Relaxed surfaces of CaCoZr2O6 (R-3)

Miller indices refer to the conventional cell with roughly a = 5.5 Å, c = 29.5 Å. A slab's termination, or an adsorbate's site, needn't be the most stable one. Unless it was free, the lattice is the bulk crystal's, which may come from another functional.

A (0001) slab with O added as an adsorbate (2 Ca, 2 Co, 13 O and 4 Zr atoms, net moment 4.4 μB), relaxed in r2SCAN with the first 6 atoms held:
21
Lattice="5.476 0 0 -2.738 4.7423 0 0 0 23.9788" pbc="T T F"
Co 2.737 4.725 6.791
O 0.875 1.63 7.096
O -1.752 3.156 7.08
O 0.875 4.684 7.082
Zr 2.733 1.575 7.943
Zr -0.001 3.159 8.365
O 2.097 0.094 9.317
O 4.339 1.781 9.319
O 1.76 2.877 9.332
Ca -0.002 0.01 10.27
Ca 2.717 1.593 11.285
O -1.626 3.484 12.031
O 1.142 4.452 12.002
O 0.523 1.447 12.056
Zr 0.053 3.119 13.148
Zr 2.712 4.633 13.45
O 2.306 2.462 13.846
O -0.75 1.711 14.429
O -1.068 4.741 14.422
Co 3.074 1.062 14.596
O 1.138 4.211 14.751

A (0001) slab with O added as an adsorbate (2 Ca, 2 Co, 13 O and 4 Zr atoms, net moment 6 μB), relaxed in r2SCAN with the first 6 atoms held:
21
Lattice="5.476 0 0 -2.738 4.7423 0 0 0 23.9788" pbc="T T F"
Co 2.737 4.725 6.791
O 0.875 1.63 7.096
O -1.752 3.156 7.08
O 0.875 4.684 7.082
Zr 2.733 1.575 7.943
Zr -0.001 3.159 8.365
O 2.105 0.093 9.338
O 4.333 1.791 9.345
O 1.755 2.869 9.352
Ca -0.002 0.009 10.236
Ca 2.715 1.599 11.249
O -1.619 3.501 12.039
O 1.138 4.441 11.987
O 0.502 1.431 12.062
Zr 0.051 3.11 13.13
Zr 2.694 4.62 13.424
O 2.244 2.424 13.784
O -0.822 1.716 14.413
Co 3.017 1.062 14.532
O -1.111 4.739 14.485
O 1.117 4.22 14.709

A (0001) slab with O added as an adsorbate (2 Ca, 2 Co, 13 O and 4 Zr atoms, net moment 8 μB), relaxed in r2SCAN with the first 6 atoms held:
21
Lattice="5.476 0 0 -2.738 4.7423 0 0 0 23.9788" pbc="T T F"
Co 2.737 4.725 6.791
O 0.875 1.63 7.096
O -1.752 3.156 7.08
O 0.875 4.684 7.082
Zr 2.733 1.575 7.943
Zr -0.001 3.159 8.365
O 2.107 0.091 9.36
O 4.336 1.792 9.362
O 1.756 2.878 9.359
Ca -0.003 0.006 10.266
Ca 2.734 1.586 11.194
O 0.596 1.498 12.075
O -1.748 3.48 12.076
O 1.14 4.52 12.076
Zr -0.003 3.166 13.072
Zr -0.002 0.004 13.489
O 1.895 0.028 14.292
O 4.504 1.634 14.294
O 1.809 3.09 14.291
Co 2.736 1.584 14.968
O 2.73 1.58 16.647

A (0001) slab (2 Ca, 2 Co, 12 O and 4 Zr atoms, net moment 6 μB), relaxed in r2SCAN with the first 6 atoms held:
20
Lattice="5.476 0 0 -2.738 4.7423 0 0 0 23.9788" pbc="T T F"
Co 2.737 4.725 6.791
O 0.875 1.63 7.096
O -1.752 3.156 7.08
O 0.875 4.684 7.082
Zr 2.733 1.575 7.943
Zr -0.001 3.159 8.365
O 2.094 0.09 9.359
O 4.343 1.782 9.361
O 1.762 2.89 9.357
Ca -0.005 0.008 10.306
Ca 2.734 1.588 11.169
O 0.633 1.499 12.113
O -1.764 3.447 12.118
O 1.122 4.558 12.115
Zr 0.005 3.168 13.11
Zr 0.005 0.001 13.531
O -0.868 1.651 14.398
O 1.768 3.161 14.376
O -0.878 4.689 14.389
Co 2.758 1.577 14.682
